Relaxed structures: I4/m Ga2Te5(101) on Fd-3m Si(110)

1 cell of Ga2Te5(101) on 2 of Si(110), with [11-1] along [1-1-2]; the film is strained by +2.9% and −4.2% in the plane and +0.2% along its normal. The learned potential PET-MAD placed the film on the substrate, for up to three pairs of terminations. DFT then relaxed up to 6 Å on each side of the interface, with the rest of the substrate held and the rest of the film rigid, and the same atoms of each slab alone.

The interface (10 Ga, 4 H, 48 Si and 25 Te atoms), relaxed in r2SCAN+rVV10:
87
Lattice="3.8403 5.431 0 -3.8403 5.431 0 0 0 64" pbc="T T F"
H 0.008 2.223 7.649
H -1.909 4.58 7.649
H 1.932 4.58 7.649
H 0.008 7.654 7.649
Si 0.008 1.355 8.865
Si -1.913 5.451 8.864
Si 1.927 5.451 8.864
Si 0.008 6.786 8.865
Si 0.006 2.723 10.765
Si -1.913 4.077 10.763
Si 1.927 4.077 10.763
Si 0.006 8.154 10.765
Si 0.004 1.359 12.677
Si -1.918 5.435 12.678
Si 1.922 5.435 12.678
Si 0.004 6.79 12.677
Si 0 2.716 14.592
Si -1.92 4.073 14.592
Si 1.92 4.073 14.592
Si 0 8.146 14.592
Si 0 1.358 16.512
Si -1.92 5.431 16.512
Si 1.92 5.431 16.512
Si 0 6.789 16.512
Si 0 2.716 18.432
Si -1.92 4.073 18.432
Si 1.92 4.073 18.432
Si 0 8.146 18.432
Si 0 1.358 20.352
Si -1.92 5.431 20.352
Si 1.92 5.431 20.352
Si 0 6.789 20.352
Si 0 2.716 22.272
Si -1.92 4.073 22.272
Si 1.92 4.073 22.272
Si 0 8.146 22.272
Si 0 1.358 24.192
Si -1.92 5.431 24.192
Si 1.92 5.431 24.192
Si 0 6.789 24.192
Si 0.008 2.718 26.118
Si -1.914 4.073 26.127
Si 1.932 4.069 26.104
Si 0.009 8.143 26.112
Si 0.003 1.338 28.028
Si 1.914 5.436 28.012
Si -1.897 5.475 28.045
Si 0.019 6.833 28.052
Si -1.961 3.907 29.775
Si 0.057 2.728 29.918
Si 2.036 3.999 29.858
Si 0.033 7.94 30.129
Te 1.47 5.437 31.943
Ga -0.633 2.031 32.122
Te -2.137 4.4 32.495
Te -0.946 8.765 33.559
Te 0.421 2.114 34.548
Ga -0.762 4.467 34.882
Te 0.676 6.594 35.32
Te -2.331 4.505 37.031
Ga -0.874 6.688 37.435
Te 1.709 3.572 37.73
Te -0.865 2.42 38.746
Te 0.39 6.69 39.752
Ga -0.871 9 40.052
Te -3.258 5.761 40.447
Te 1.509 3.667 42.253
Ga 2.966 5.85 42.657
Te 1.709 8.165 42.952
Te -0.865 7.013 43.968
Te -3.45 5.852 44.974
Ga -0.871 2.73 45.274
Te 0.582 4.923 45.669
Te 1.509 8.26 47.475
Ga -0.874 5.012 47.879
Te -2.131 7.327 48.174
Te 2.975 6.175 49.19
Te 0.39 5.014 50.196
Ga -0.871 7.323 50.496
Te 0.582 9.516 50.891
Te -2.284 7.531 52.728
Ga 2.989 4.244 53.131
Te 1.679 6.545 53.28
Te -0.735 5.272 54.624
Ga -0.19 1.444 54.94
Te 0.381 9.807 55.475
Te 0.464 3.419 56.382

The strained slab of I4/m Ga2Te5(101) alone (10 Ga and 25 Te atoms), relaxed in r2SCAN+rVV10:
35
Lattice="3.8403 5.431 0 -3.8403 5.431 0 0 0 38.4" pbc="T T F"
Te 1.653 5.237 6.779
Te -2.118 4.278 7.692
Ga 2.308 7.213 8.219
Te -1 8.808 8.545
Te 0.432 2.11 9.888
Ga -0.873 4.416 10.031
Te 0.558 6.562 10.437
Te -2.31 4.568 12.27
Ga -0.853 6.751 12.674
Te 1.73 3.635 12.969
Te -0.844 2.483 13.985
Te 0.411 6.753 14.99
Ga -0.851 9.063 15.291
Te -3.237 5.824 15.686
Te 1.53 3.73 17.492
Ga 2.987 5.913 17.896
Te 1.73 8.228 18.191
Te -0.844 7.076 19.207
Te -3.429 5.915 20.212
Ga -0.851 2.793 20.513
Te 0.603 4.986 20.908
Te 1.53 8.323 22.714
Ga -0.853 5.075 23.118
Te -2.11 7.39 23.413
Te 2.996 6.237 24.429
Te 0.411 5.077 25.434
Ga -0.851 7.386 25.735
Te 0.603 9.579 26.13
Te -2.263 7.594 27.966
Ga 3.009 4.307 28.37
Te 1.7 6.608 28.519
Te -0.714 5.335 29.862
Ga -0.169 1.507 30.179
Te 0.402 9.87 30.714
Te 0.485 3.482 31.62
